Relaxed structures from a DFT study of a C vacancy near the interface of SiO2 on 4H-SiC(11-20)

They can include metastable forms and reference structures, such as a clean host or a free molecule. Learned potentials proposed many of the starting structures, and made any amorphous part.

A periodic cell (C79H4O57Si106), relaxed in r2SCAN:
246
Lattice="10.6618 0 0 0 10.0772 0 0.455 0.5969 26.1351" pbc="T T T"
C 8.108 2.102 0.522
Si 2.813 0.141 0.615
C 2.836 2.064 0.571
C 6.423 9.508 0.624
Si 8.124 0.2 0.717
Si 4.577 5.179 0.726
C 4.56 7.066 0.669
C 10.057 7.207 0.744
Si 6.35 7.612 0.667
Si 1.028 2.617 0.754
Si 6.335 2.712 0.769
C 0.939 4.514 0.774
C 6.341 4.584 0.817
Si 9.927 5.338 0.785
C 1.094 9.498 0.752
Si 1.182 7.654 0.888
Si 9.027 2.714 2.133
Si 5.454 0.134 2.166
Si 0.133 0.155 2.22
C 0.128 2.039 2.249
Si 3.704 2.652 2.178
C 3.69 4.535 2.242
C 7.278 7.093 2.225
Si 9.054 7.755 2.239
C 3.681 9.601 2.192
C 9.021 9.643 2.231
C 5.468 2.022 2.256
C 9.034 4.605 2.269
Si 1.917 5.145 2.288
Si 7.255 5.208 2.309
Si 3.726 7.698 2.253
C 1.989 7.016 2.372
Si 2.807 0.149 3.743
C 2.799 2.041 3.732
C 8.139 2.071 3.716
C 6.364 9.598 3.726
Si 8.134 0.177 3.76
Si 1.018 2.661 3.784
Si 6.357 2.665 3.78
C 1.022 4.543 3.819
C 6.356 4.555 3.815
Si 4.583 5.18 3.784
Si 9.916 5.195 3.81
C 4.62 7.08 3.776
C 9.923 7.097 3.791
Si 1.044 7.7 3.825
Si 6.387 7.714 3.768
C 1.034 9.589 3.759
Si 0.139 0.146 5.303
Si 5.471 0.146 5.284
C 0.133 2.037 5.31
C 5.468 2.04 5.311
Si 3.69 2.662 5.286
Si 9.022 2.674 5.288
C 3.693 4.552 5.319
C 9.025 4.561 5.336
Si 1.918 5.18 5.345
Si 7.249 5.188 5.34
C 7.263 7.085 5.315
Si 3.709 7.702 5.307
Si 9.032 7.714 5.326
C 3.695 9.591 5.287
C 9.019 9.605 5.301
C 1.931 7.076 5.351
C 2.797 2.037 6.822
C 8.128 2.047 6.832
Si 1.02 2.662 6.845
C 4.602 7.076 6.838
C 1.026 9.585 6.842
C 6.358 9.594 6.831
Si 2.802 10.22 6.828
Si 8.133 10.229 6.842
Si 6.352 2.667 6.851
C 1.026 4.551 6.881
C 6.358 4.556 6.872
Si 4.582 5.181 6.859
Si 9.915 5.189 6.872
C 9.921 7.085 6.871
Si 1.034 7.699 6.874
Si 6.377 7.707 6.851
C 5.458 2.042 8.386
C 10.782 2.025 8.364
Si 3.681 2.659 8.365
Si 9.015 2.675 8.376
C 3.687 4.543 8.393
C 9.025 4.567 8.406
Si 1.916 5.169 8.431
Si 7.245 5.189 8.409
C 1.934 7.063 8.398
C 7.267 7.084 8.402
Si 3.703 7.694 8.358
Si 9.056 7.71 8.423
C 3.685 9.585 8.367
C 9.016 9.595 8.387
Si 5.459 10.225 8.371
Si 10.791 10.214 8.376
C 2.785 2.033 9.889
C 8.115 2.063 9.909
Si 0.989 2.622 9.905
Si 6.344 2.674 9.928
C 6.345 4.561 9.945
Si 4.551 5.169 9.941
Si 9.925 5.194 9.949
C 4.57 7.062 9.89
Si 6.345 7.709 9.919
C 1.024 9.595 9.915
C 6.337 9.598 9.911
Si 2.791 10.23 9.903
Si 8.112 10.244 9.913
C 1.009 4.516 9.955
C 9.979 7.093 10.001
Si 1.14 7.725 9.966
C 10.733 1.969 11.429
Si 3.699 2.612 11.426
Si 3.594 7.713 11.351
C 3.669 9.583 11.436
Si 5.439 10.231 11.449
C 5.466 2.04 11.467
Si 9 2.68 11.453
C 3.677 4.499 11.479
C 9.043 4.586 11.48
Si 7.238 5.203 11.476
C 7.229 7.097 11.453
Si 8.99 7.767 11.488
C 8.968 9.625 11.45
Si 10.762 10.181 11.453
Si 1.81 4.641 11.665
Si 1.093 2.646 12.845
C 2.784 1.93 12.893
C 4.513 7.046 12.899
C 8.068 2.07 12.984
Si 6.312 2.705 13.037
C 6.34 4.594 13.027
Si 4.538 5.16 13.009
Si 9.901 5.405 12.974
C 1.135 5.691 12.952
Si 6.304 7.747 12.956
C 0.995 9.525 12.984
C 6.286 9.635 12.993
Si 2.764 10.163 12.989
Si 8.065 10.249 12.995
C 9.739 7.255 13.084
Si 0.935 7.596 13.235
Si 3.519 2.596 14.428
Si 8.992 2.787 14.394
C 10.749 2.115 14.474
C 9.024 4.664 14.461
Si 7.246 5.331 14.506
C 7.155 7.194 14.536
Si 3.808 7.728 14.454
C 3.728 9.56 14.513
C 8.959 9.643 14.517
Si 10.703 10.25 14.473
C 5.324 2.069 14.562
C 3.658 4.521 14.584
Si 1.996 5.529 14.649
Si 8.891 7.792 14.601
Si 5.439 10.253 14.583
C 2.05 7.374 14.752
H 8.501 10.111 15.395
H 2.828 2.096 15.624
O 0.912 5.086 15.77
O 4.696 7.289 15.793
O 8.499 2.361 15.921
O 0.38 2.479 15.887
O 5.441 2.716 15.877
O 6.394 5.017 15.867
Si 9.973 5.362 15.908
O 9.615 6.967 15.888
O 6.17 9.502 15.856
O 0.584 9.639 15.887
O 3.108 9.654 15.861
Si 4.94 4.3 15.987
Si 6.227 7.854 16.013
Si 1.824 8.611 16.081
Si 9.744 2.819 16.886
O 9.616 4.43 17.202
O 4.299 4.632 17.422
O 6.896 7.525 17.46
O 1.64 7.808 17.456
O 9.791 2.06 18.283
Si 7.158 8.164 18.94
Si 4.511 4.296 18.98
O 8.618 8.888 18.975
Si 1.726 7.888 19.056
O 5.86 9.114 19.186
O 4.076 2.783 19.263
O 3.322 8.033 19.322
O 6.067 4.438 19.366
O 0.649 9.027 19.479
O 3.668 10.43 19.696
Si 9.324 2.16 19.831
O 3.632 5.27 19.892
O 1.351 6.548 19.893
Si 4.422 9.049 19.921
O 7.771 2.552 19.952
Si 9.807 9.264 20.037
O 1.731 2.098 20.223
O 7.19 7.128 20.172
Si 3.311 1.788 20.252
O 9.607 0.72 20.465
Si 6.885 3.738 20.577
O 10.153 3.241 20.693
Si 2.411 5.738 20.827
Si 0.964 3.026 21.303
O 7.763 4.881 21.291
O 9.68 8.445 21.412
O 1.659 4.471 21.471
O 4.65 8.662 21.472
Si 7.18 6.35 21.589
O 5.885 3.203 21.705
O 3.716 1.867 21.812
O 3.027 6.634 22.032
O 5.657 6.323 22.157
Si 4.432 7.356 22.404
Si 5.03 2.239 22.655
O 0.989 2.299 22.762
O 8.107 6.983 22.753
Si 8.964 8.347 22.845
O 5.879 0.926 23.002
O 7.954 9.556 23.166
Si 7.17 0.66 23.936
O 8.074 2.012 23.932
O 4.445 7.853 23.935
O 4.591 2.965 24.018
O 10.124 8.264 23.976
O 10.044 3.761 24.054
Si 0.861 3.116 24.153
O 2.236 3.993 24.329
O 7.595 4.549 24.436
Si 8.646 3.289 24.747
Si 3.654 3.665 25.114
Si 3.975 8.328 25.391
Si 10.307 8.963 25.413
O 6.469 10.473 25.4
O 4.31 5.098 25.542
Si 7.772 5.781 25.506
O 7.454 7.406 25.47
O 0.979 9.932 25.524
O 3.879 9.968 25.478
O 9.159 10.102 25.534
O 0.769 2.429 25.623
H 6.019 2.875 25.74
O 9.381 5.638 25.684
O 2.484 7.721 25.708
H 1.92 5.513 26.041

A periodic cell (C79H4O57Si106, charge +1, net moment 1 μB), relaxed in r2SCAN:
246
Lattice="10.6618 0 0 0 10.0772 0 0.455 0.5969 26.1351" pbc="T T T"
C 8.104 2.118 0.519
Si 2.802 0.162 0.616
C 2.824 2.083 0.584
C 6.418 9.523 0.609
Si 8.119 0.216 0.705
Si 4.572 5.193 0.712
C 4.55 7.082 0.656
C 10.049 7.226 0.74
Si 6.342 7.628 0.655
Si 1.021 2.64 0.765
Si 6.33 2.729 0.761
C 0.934 4.536 0.779
C 6.337 4.6 0.811
Si 9.921 5.358 0.779
C 1.084 9.519 0.755
Si 1.173 7.675 0.89
Si 9.021 2.734 2.129
Si 0.124 0.177 2.22
Si 5.447 0.155 2.154
Si 3.698 2.674 2.178
C 3.685 4.558 2.238
C 7.268 7.113 2.22
Si 3.718 7.718 2.245
Si 9.045 7.776 2.228
C 3.673 9.621 2.194
C 9.012 9.663 2.227
C 5.462 2.043 2.255
C 0.12 2.061 2.262
C 9.027 4.625 2.267
Si 1.912 5.168 2.285
Si 7.249 5.228 2.301
C 1.981 7.039 2.38
Si 2.8 0.172 3.742
C 2.794 2.064 3.74
C 8.134 2.093 3.72
C 6.355 9.62 3.723
Si 8.126 0.2 3.752
Si 1.013 2.686 3.79
Si 6.351 2.686 3.776
C 1.018 4.568 3.821
C 6.35 4.577 3.812
Si 4.578 5.204 3.775
Si 9.91 5.218 3.801
C 4.609 7.104 3.778
C 9.913 7.12 3.787
Si 1.033 7.726 3.829
Si 6.377 7.736 3.759
C 1.026 9.615 3.767
Si 0.131 0.175 5.304
Si 5.462 0.17 5.278
C 0.129 2.066 5.329
C 5.464 2.063 5.315
Si 3.686 2.687 5.286
Si 9.017 2.699 5.287
C 3.689 4.577 5.318
C 9.021 4.586 5.333
Si 1.915 5.209 5.338
Si 7.243 5.211 5.33
C 7.251 7.108 5.313
Si 3.699 7.729 5.307
Si 9.021 7.74 5.312
C 3.686 9.617 5.294
C 9.011 9.63 5.301
C 1.92 7.106 5.371
Si 2.797 0.172 6.831
Si 8.122 0.178 6.834
C 2.795 2.064 6.835
C 8.127 2.071 6.839
Si 6.349 2.688 6.849
Si 4.581 5.205 6.849
Si 6.355 7.729 6.839
C 6.347 9.617 6.833
Si 1.021 2.697 6.858
C 1.029 4.587 6.88
C 6.356 4.577 6.868
Si 9.913 5.214 6.859
C 4.578 7.101 6.85
C 9.911 7.112 6.862
Si 1.018 7.741 6.886
C 1.016 9.624 6.858
Si 10.777 0.193 8.379
C 5.459 2.06 8.394
C 10.79 2.084 8.41
Si 3.682 2.681 8.371
Si 9.011 2.696 8.383
C 3.692 4.57 8.392
C 9.031 4.584 8.399
Si 1.923 5.215 8.409
Si 7.252 5.203 8.393
C 7.245 7.1 8.386
Si 3.693 7.729 8.378
Si 9.015 7.739 8.38
C 3.679 9.612 8.381
C 9.007 9.625 8.384
Si 5.457 10.244 8.372
C 1.914 7.115 8.466
C 2.791 2.051 9.91
C 8.121 2.065 9.928
Si 6.344 2.672 9.937
C 6.372 4.563 9.936
Si 4.604 5.175 9.916
Si 9.92 5.211 9.929
C 4.581 7.071 9.898
C 9.905 7.106 9.939
Si 6.365 7.723 9.916
Si 0.963 7.805 9.949
C 6.335 9.605 9.919
C 0.994 9.663 9.939
Si 2.784 10.238 9.911
Si 8.113 10.25 9.918
Si 1.02 2.694 9.957
C 1.047 4.603 9.957
Si 3.684 2.643 11.44
C 7.265 7.099 11.447
Si 3.717 7.639 11.432
C 5.448 2.028 11.487
C 10.769 2.102 11.517
Si 8.996 2.697 11.466
C 3.756 4.512 11.466
C 9.037 4.584 11.459
Si 2.022 5.15 11.475
Si 7.257 5.2 11.467
Si 9.023 7.745 11.461
C 3.631 9.543 11.461
C 8.995 9.628 11.46
Si 5.434 10.214 11.459
Si 10.761 10.29 11.48
C 2.739 2.03 12.92
C 4.639 7.005 12.909
C 8.087 2.048 13.002
Si 6.331 2.672 13.047
C 6.391 4.557 13.026
C 1.099 4.654 13.036
Si 4.616 5.128 13.024
Si 9.953 5.237 12.965
C 9.933 7.119 12.992
Si 6.383 7.732 12.96
Si 0.998 7.82 13.001
C 6.295 9.616 12.996
C 0.974 9.665 13.019
Si 2.754 10.231 13.001
Si 8.073 10.231 12.995
Si 1.025 2.732 13.062
Si 3.853 7.683 14.398
Si 3.566 2.587 14.456
Si 8.973 2.745 14.451
C 9.05 4.623 14.478
Si 7.293 5.293 14.505
C 2.058 7.219 14.466
C 7.255 7.154 14.507
Si 9.01 7.713 14.545
C 3.714 9.52 14.48
C 8.976 9.568 14.48
Si 10.678 10.246 14.537
C 5.354 2.032 14.576
C 10.723 2.064 14.602
C 3.725 4.493 14.599
Si 1.998 5.335 14.588
Si 5.443 10.215 14.594
H 8.475 9.938 15.384
H 2.861 2.068 15.642
O 4.745 7.249 15.728
O 0.97 5.074 15.816
O 3.06 9.459 15.806
O 6.186 9.451 15.845
O 5.465 2.684 15.889
O 6.439 4.996 15.863
Si 10.024 5.325 15.921
O 9.71 6.938 15.851
O 0.559 9.485 15.872
O 8.445 2.358 15.968
O 0.332 2.453 16.004
Si 4.99 4.278 16.012
Si 6.282 7.804 15.99
Si 1.768 8.413 15.954
Si 9.672 2.821 16.961
O 9.602 4.444 17.222
O 1.654 7.574 17.312
O 4.356 4.616 17.439
O 6.933 7.458 17.431
O 9.659 2.076 18.352
Si 1.73 7.762 18.925
Si 7.159 8.1 18.926
Si 4.556 4.268 19.004
O 8.605 8.845 18.964
O 5.853 9.037 19.131
O 3.306 8.029 19.173
O 3.965 2.814 19.286
O 6.128 4.279 19.349
O 0.621 8.88 19.319
O 3.716 10.424 19.597
O 1.414 6.439 19.808
Si 4.4 9.01 19.838
Si 9.311 2.094 19.932
O 3.778 5.329 19.913
Si 9.835 9.179 19.992
Si 3.291 1.725 20.243
O 7.76 2.419 20.186
O 7.186 7.061 20.153
O 1.697 1.955 20.253
O 9.699 0.635 20.449
O 10.167 3.188 20.747
Si 6.87 3.673 20.66
Si 2.474 5.687 20.794
Si 0.994 2.956 21.312
O 7.731 4.847 21.339
O 1.765 4.372 21.387
O 9.729 8.376 21.38
O 4.581 8.629 21.395
Si 7.169 6.333 21.601
O 5.783 3.239 21.749
O 3.712 1.756 21.799
O 3.004 6.605 22.023
O 5.65 6.348 22.175
Si 4.4 7.358 22.382
Si 4.991 2.191 22.667
O 8.11 6.99 22.74
O 1.018 2.287 22.796
Si 8.993 8.34 22.814
O 5.904 0.913 22.979
O 8.001 9.573 23.123
Si 7.197 0.654 23.914
O 8.078 2.022 23.926
O 4.401 7.895 23.904
O 4.527 2.883 24.039
O 10.043 3.772 24.046
O 10.138 8.273 23.964
Si 0.859 3.128 24.166
O 2.222 4.021 24.344
O 7.591 4.56 24.432
Si 8.644 3.302 24.738
Si 3.639 3.665 25.118
Si 3.961 8.353 25.375
Si 10.306 8.978 25.4
O 6.478 10.465 25.374
O 4.321 5.093 25.529
Si 7.769 5.795 25.498
O 7.45 7.42 25.464
O 0.973 9.954 25.528
O 3.872 9.992 25.481
O 9.153 10.113 25.524
O 0.757 2.452 25.64
H 6.012 2.881 25.737
O 9.378 5.652 25.679
O 2.476 7.742 25.713
H 1.917 5.53 26.044

A periodic cell (C79H4O57Si106, charge +1, net moment 1 μB), relaxed in r2SCAN:
246
Lattice="10.6618 0 0 0 10.0772 0 0.455 0.5969 26.1351" pbc="T T T"
C 8.104 2.119 0.519
Si 2.805 0.163 0.617
C 2.825 2.084 0.583
C 6.419 9.524 0.611
Si 8.119 0.218 0.707
Si 4.572 5.194 0.713
C 4.552 7.083 0.66
C 10.051 7.226 0.74
Si 6.343 7.629 0.656
Si 1.02 2.638 0.761
Si 6.33 2.729 0.761
C 0.932 4.535 0.773
C 6.337 4.601 0.81
Si 9.921 5.358 0.776
C 1.088 9.518 0.756
Si 1.176 7.674 0.884
Si 9.02 2.734 2.127
Si 0.125 0.176 2.219
Si 5.448 0.155 2.155
Si 3.698 2.673 2.178
C 3.684 4.557 2.236
C 7.269 7.112 2.22
Si 3.719 7.717 2.247
Si 9.046 7.776 2.227
C 3.675 9.621 2.196
C 9.014 9.663 2.228
C 5.462 2.043 2.254
C 0.119 2.059 2.258
C 9.026 4.624 2.262
Si 1.911 5.166 2.279
Si 7.248 5.228 2.299
C 1.983 7.036 2.372
Si 2.801 0.17 3.743
C 2.794 2.062 3.739
C 8.134 2.091 3.718
C 6.357 9.62 3.725
Si 8.127 0.199 3.753
Si 1.012 2.682 3.786
Si 6.351 2.686 3.775
C 1.015 4.563 3.812
C 6.348 4.576 3.809
Si 4.577 5.202 3.774
Si 9.909 5.215 3.796
C 4.61 7.103 3.779
C 9.914 7.117 3.784
Si 1.034 7.722 3.818
Si 6.378 7.736 3.76
C 1.028 9.611 3.766
Si 0.132 0.168 5.303
Si 5.465 0.171 5.28
C 0.128 2.058 5.323
C 5.464 2.063 5.315
Si 3.685 2.686 5.285
Si 9.016 2.694 5.284
C 3.687 4.576 5.316
C 9.016 4.582 5.326
Si 1.912 5.2 5.326
Si 7.24 5.211 5.327
C 7.25 7.108 5.314
Si 3.699 7.727 5.308
Si 9.02 7.736 5.309
C 3.689 9.615 5.296
C 9.013 9.626 5.302
C 1.921 7.096 5.352
Si 2.802 0.17 6.834
Si 8.128 0.175 6.836
C 2.797 2.063 6.836
C 8.126 2.067 6.837
Si 6.349 2.69 6.849
Si 4.578 5.208 6.848
Si 6.357 7.734 6.842
C 6.351 9.62 6.837
Si 1.017 2.677 6.855
C 1.018 4.568 6.861
C 6.351 4.58 6.864
Si 9.905 5.207 6.851
C 4.583 7.105 6.855
C 9.907 7.105 6.858
Si 1.019 7.728 6.858
C 1.023 9.61 6.856
C 10.787 2.042 8.406
C 5.461 2.072 8.398
Si 3.684 2.688 8.372
Si 9.01 2.685 8.38
C 3.691 4.579 8.393
C 9.013 4.576 8.385
Si 1.914 5.188 8.379
Si 7.238 5.212 8.391
C 1.927 7.088 8.403
C 7.234 7.109 8.397
Si 3.696 7.737 8.381
Si 9.014 7.734 8.381
C 3.686 9.62 8.386
C 9.013 9.616 8.39
Si 10.791 10.228 8.389
Si 5.465 10.255 8.377
C 2.789 2.064 9.911
C 8.121 2.078 9.93
Si 1.009 2.669 9.939
Si 6.345 2.705 9.938
C 1.006 4.545 9.9
C 6.355 4.596 9.938
Si 4.577 5.222 9.926
Si 9.901 5.195 9.909
C 4.541 7.119 9.946
C 9.922 7.093 9.93
Si 1.013 7.694 9.893
Si 6.356 7.748 9.936
C 6.346 9.633 9.93
Si 2.804 10.252 9.923
Si 8.126 10.261 9.924
C 1.034 9.587 9.97
Si 3.668 2.699 11.441
Si 1.9 5.161 11.405
C 5.45 2.098 11.491
C 10.78 2.094 11.517
Si 9.005 2.707 11.466
C 3.691 4.6 11.461
C 9.038 4.596 11.458
Si 7.258 5.226 11.467
C 7.288 7.125 11.454
Si 3.711 7.79 11.509
Si 9.062 7.76 11.461
C 9.017 9.641 11.464
C 3.685 9.653 11.479
Si 5.461 10.284 11.467
Si 10.788 10.274 11.493
C 2.749 2.078 12.933
C 4.652 7.061 12.935
C 8.093 2.075 13.003
Si 6.339 2.718 13.05
C 6.381 4.601 13.023
C 1.096 4.677 13.03
Si 4.598 5.183 13.018
Si 9.964 5.264 12.962
C 10.026 7.148 12.976
Si 6.403 7.773 12.965
C 1.018 9.683 13.037
C 6.317 9.66 13.002
Si 2.785 10.285 13.021
Si 8.097 10.257 13.001
Si 1.031 2.756 13.063
Si 1.141 7.839 13.077
Si 8.981 2.772 14.449
Si 3.888 7.718 14.447
Si 3.581 2.63 14.464
C 9.051 4.652 14.472
Si 7.3 5.333 14.499
C 7.297 7.193 14.498
Si 9.063 7.738 14.528
C 3.739 9.558 14.508
C 9.012 9.591 14.478
Si 10.709 10.27 14.545
C 5.369 2.073 14.581
C 10.731 2.089 14.603
C 3.736 4.531 14.602
Si 2.011 5.356 14.602
C 2.104 7.238 14.566
Si 5.471 10.256 14.605
H 8.511 9.948 15.386
H 2.876 2.111 15.65
O 0.971 5.068 15.811
O 9.742 6.96 15.843
O 4.802 7.295 15.761
O 3.087 9.503 15.839
O 6.234 9.497 15.848
O 5.48 2.729 15.892
O 6.45 5.042 15.861
Si 10.03 5.343 15.918
O 0.585 9.519 15.889
O 8.451 2.382 15.965
O 0.338 2.47 16.008
Si 5.003 4.322 16.013
Si 6.341 7.85 15.995
Si 1.798 8.451 16.004
Si 9.677 2.84 16.962
O 9.605 4.464 17.22
O 4.368 4.653 17.441
O 6.995 7.5 17.433
O 1.659 7.619 17.362
O 9.667 2.09 18.351
Si 7.194 8.128 18.935
Si 4.562 4.295 19.004
Si 1.744 7.799 18.972
O 8.631 8.888 18.983
O 5.875 9.048 19.14
O 3.323 8.051 19.211
O 3.976 2.838 19.28
O 6.133 4.308 19.355
O 0.649 8.929 19.366
O 3.749 10.449 19.605
O 1.417 6.473 19.846
Si 9.322 2.123 19.932
O 3.778 5.35 19.913
Si 4.426 9.032 19.856
Si 9.854 9.22 20.018
Si 3.305 1.749 20.239
O 1.71 1.978 20.245
O 7.769 2.442 20.178
O 7.224 7.08 20.154
O 9.713 0.674 20.475
O 10.182 3.224 20.735
Si 6.879 3.692 20.659
Si 2.485 5.707 20.81
Si 1.005 2.975 21.307
O 7.748 4.859 21.337
O 1.78 4.389 21.398
O 9.737 8.403 21.395
O 4.609 8.654 21.414
Si 7.191 6.346 21.598
O 3.717 1.784 21.798
O 5.797 3.252 21.751
O 3.027 6.622 22.036
O 5.67 6.362 22.165
Si 4.424 7.374 22.389
Si 4.999 2.207 22.666
O 8.127 6.992 22.745
O 1.017 2.296 22.787
Si 8.998 8.349 22.824
O 5.904 0.923 22.979
O 7.996 9.573 23.133
Si 7.194 0.66 23.916
O 8.081 2.024 23.926
O 4.428 7.899 23.913
O 4.537 2.896 24.04
O 10.044 3.774 24.047
O 10.143 8.277 23.971
Si 0.86 3.13 24.161
O 2.224 4.021 24.342
O 7.591 4.56 24.432
Si 8.646 3.304 24.738
Si 3.64 3.669 25.118
Si 3.968 8.355 25.378
Si 10.308 8.982 25.405
O 6.477 10.472 25.378
O 4.318 5.098 25.53
Si 7.768 5.797 25.497
O 7.45 7.421 25.463
O 0.976 9.955 25.529
O 3.876 9.994 25.483
O 9.156 10.116 25.527
O 0.76 2.449 25.634
H 6.013 2.881 25.737
O 9.378 5.654 25.676
O 2.48 7.744 25.706
H 1.914 5.528 26.037

A periodic cell (C79H4O57Si106, charge +2), relaxed in r2SCAN:
246
Lattice="10.6618 0 0 0 10.0772 0 0.455 0.5969 26.1351" pbc="T T T"
C 8.102 2.12 0.513
Si 2.802 0.165 0.606
C 2.823 2.085 0.577
Si 6.341 7.631 0.646
C 6.417 9.526 0.602
Si 8.117 0.22 0.696
Si 4.57 5.195 0.702
C 4.55 7.085 0.652
C 10.049 7.228 0.733
C 1.085 9.52 0.747
Si 1.02 2.641 0.754
Si 6.33 2.731 0.751
C 0.932 4.537 0.77
C 6.335 4.603 0.803
Si 9.92 5.36 0.767
Si 1.173 7.677 0.875
Si 5.446 0.158 2.143
Si 9.019 2.736 2.116
Si 0.122 0.18 2.207
C 5.461 2.045 2.249
Si 3.697 2.676 2.167
C 3.683 4.559 2.231
C 7.268 7.115 2.214
Si 3.717 7.72 2.234
Si 9.043 7.779 2.216
C 3.673 9.624 2.188
C 9.011 9.666 2.221
C 0.118 2.063 2.255
C 9.026 4.627 2.259
Si 1.911 5.17 2.272
Si 7.247 5.231 2.288
C 1.981 7.04 2.368
Si 2.799 0.175 3.73
Si 8.124 0.203 3.74
C 2.793 2.066 3.734
C 8.133 2.095 3.714
Si 6.377 7.739 3.747
C 6.355 9.623 3.718
Si 1.012 2.687 3.777
Si 6.351 2.689 3.765
C 1.015 4.569 3.812
C 6.348 4.579 3.805
Si 4.577 5.206 3.763
Si 9.908 5.219 3.788
C 4.609 7.106 3.771
C 9.913 7.121 3.779
Si 1.031 7.728 3.807
C 1.026 9.616 3.759
Si 0.129 0.177 5.288
Si 5.463 0.174 5.266
C 0.127 2.066 5.322
C 5.463 2.066 5.31
Si 3.685 2.689 5.274
Si 9.014 2.7 5.274
C 3.686 4.58 5.312
C 9.017 4.587 5.326
Si 1.913 5.207 5.321
Si 7.241 5.214 5.317
C 1.922 7.104 5.35
C 7.25 7.111 5.307
Si 3.7 7.732 5.291
Si 9.018 7.742 5.296
C 3.687 9.619 5.288
C 9.011 9.632 5.296
Si 2.799 0.176 6.818
Si 8.123 0.182 6.822
C 2.794 2.068 6.831
C 8.126 2.074 6.836
Si 1.019 2.691 6.845
Si 6.347 2.692 6.839
Si 4.58 5.209 6.835
Si 9.906 5.213 6.846
C 4.584 7.105 6.842
Si 1.015 7.741 6.841
Si 6.358 7.736 6.826
C 6.349 9.622 6.83
C 1.021 4.581 6.871
C 6.353 4.582 6.863
C 9.909 7.112 6.855
C 1.018 9.623 6.85
C 5.457 2.068 8.393
C 10.787 2.075 8.41
Si 3.682 2.686 8.36
Si 9.004 2.695 8.376
C 3.689 4.577 8.389
C 9.02 4.584 8.394
Si 1.92 5.202 8.383
Si 7.241 5.208 8.385
C 1.928 7.101 8.411
C 7.244 7.106 8.387
Si 3.702 7.74 8.355
Si 9.013 7.742 8.364
C 3.682 9.62 8.377
C 9.009 9.625 8.384
Si 5.462 10.254 8.363
Si 10.778 10.26 8.366
Si 0.97 7.782 9.821
C 2.786 2.062 9.908
C 8.116 2.071 9.928
Si 1.011 2.677 9.949
Si 6.339 2.689 9.93
C 1.027 4.599 9.944
C 6.356 4.58 9.937
Si 4.586 5.198 9.91
Si 9.899 5.205 9.92
C 4.569 7.094 9.902
C 9.924 7.103 9.94
Si 6.372 7.739 9.915
C 1.014 9.627 9.949
C 6.337 9.622 9.922
Si 2.796 10.25 9.903
Si 8.116 10.257 9.914
Si 3.664 2.664 11.44
C 7.273 7.109 11.449
Si 3.778 7.739 11.434
C 5.438 2.069 11.489
C 10.769 2.086 11.519
Si 8.991 2.694 11.466
C 3.703 4.577 11.468
C 9.03 4.586 11.461
Si 1.933 5.081 11.482
Si 7.247 5.208 11.467
Si 9.036 7.752 11.463
C 3.651 9.597 11.466
C 8.999 9.63 11.462
Si 5.449 10.253 11.46
Si 10.764 10.268 11.481
C 2.735 2.041 12.928
C 4.628 7.032 12.913
C 8.08 2.054 13.002
C 6.373 4.574 13.025
Si 4.598 5.152 13.033
Si 9.933 5.229 12.978
C 9.957 7.115 12.996
Si 6.389 7.749 12.963
C 0.995 9.631 13.013
C 6.297 9.634 12.998
Si 2.765 10.243 13.014
Si 8.076 10.238 12.999
Si 1.015 2.716 13.07
Si 6.326 2.69 13.053
C 1.079 4.648 13.056
Si 1.012 7.795 13.138
Si 3.863 7.696 14.426
Si 3.568 2.595 14.467
Si 8.962 2.741 14.458
C 9.034 4.62 14.485
Si 7.281 5.3 14.51
C 2.077 7.207 14.536
C 7.255 7.161 14.505
C 3.717 9.531 14.498
C 8.982 9.565 14.481
Si 10.682 10.236 14.543
C 5.355 2.043 14.581
C 10.717 2.057 14.603
C 3.723 4.5 14.607
Si 2.001 5.322 14.625
Si 9.008 7.712 14.557
Si 5.451 10.228 14.604
H 8.486 9.939 15.387
H 2.855 2.076 15.648
O 4.761 7.258 15.739
O 0.954 5.054 15.828
O 3.071 9.473 15.829
O 6.2 9.462 15.845
O 5.459 2.69 15.894
O 6.432 5.003 15.866
Si 10.008 5.314 15.937
O 9.708 6.93 15.853
O 0.567 9.483 15.876
O 8.442 2.341 15.969
O 0.327 2.436 16
Si 4.987 4.284 16.031
Si 6.298 7.816 16.006
Si 1.786 8.427 16.011
Si 9.667 2.799 16.972
O 9.588 4.423 17.226
O 1.646 7.579 17.35
O 4.342 4.626 17.445
O 6.958 7.463 17.433
O 9.67 2.047 18.353
Si 7.169 8.104 18.939
Si 4.544 4.276 19.016
Si 1.727 7.776 18.97
O 8.611 8.855 18.966
O 5.853 9.03 19.122
O 3.304 8.039 19.189
O 3.957 2.82 19.283
O 6.118 4.295 19.347
O 0.623 8.903 19.337
O 3.734 10.432 19.603
O 1.401 6.454 19.845
Si 4.408 9.014 19.849
Si 9.308 2.093 19.937
O 3.76 5.339 19.913
Si 9.831 9.188 20.008
Si 3.29 1.729 20.245
O 1.694 1.953 20.248
O 7.756 2.43 20.155
O 7.197 7.063 20.159
O 9.684 0.639 20.474
Si 6.869 3.677 20.65
O 10.167 3.193 20.738
Si 2.467 5.688 20.816
Si 0.991 2.952 21.311
O 7.737 4.843 21.331
O 1.763 4.368 21.395
O 9.723 8.368 21.383
O 4.596 8.626 21.401
Si 7.175 6.327 21.605
O 5.785 3.235 21.738
O 3.705 1.767 21.802
O 3.01 6.604 22.039
O 5.654 6.337 22.171
Si 4.41 7.354 22.386
Si 4.992 2.193 22.662
O 8.111 6.98 22.749
O 1.009 2.278 22.792
Si 8.989 8.334 22.818
O 5.899 0.911 22.971
O 7.996 9.566 23.123
Si 7.192 0.653 23.906
O 8.076 2.019 23.918
O 4.42 7.894 23.905
O 4.537 2.89 24.036
O 10.041 3.772 24.041
O 10.139 8.269 23.962
Si 0.855 3.123 24.158
O 2.22 4.015 24.337
O 7.587 4.558 24.426
Si 8.642 3.301 24.726
Si 3.639 3.667 25.108
Si 3.964 8.355 25.368
Si 10.306 8.981 25.393
O 6.475 10.469 25.37
O 4.315 5.096 25.523
Si 7.767 5.797 25.486
O 7.449 7.422 25.458
O 0.975 9.954 25.521
O 3.874 9.994 25.475
O 9.155 10.116 25.519
O 0.754 2.45 25.636
H 6.009 2.878 25.731
O 9.376 5.654 25.671
O 2.478 7.742 25.703
H 1.914 5.53 26.033
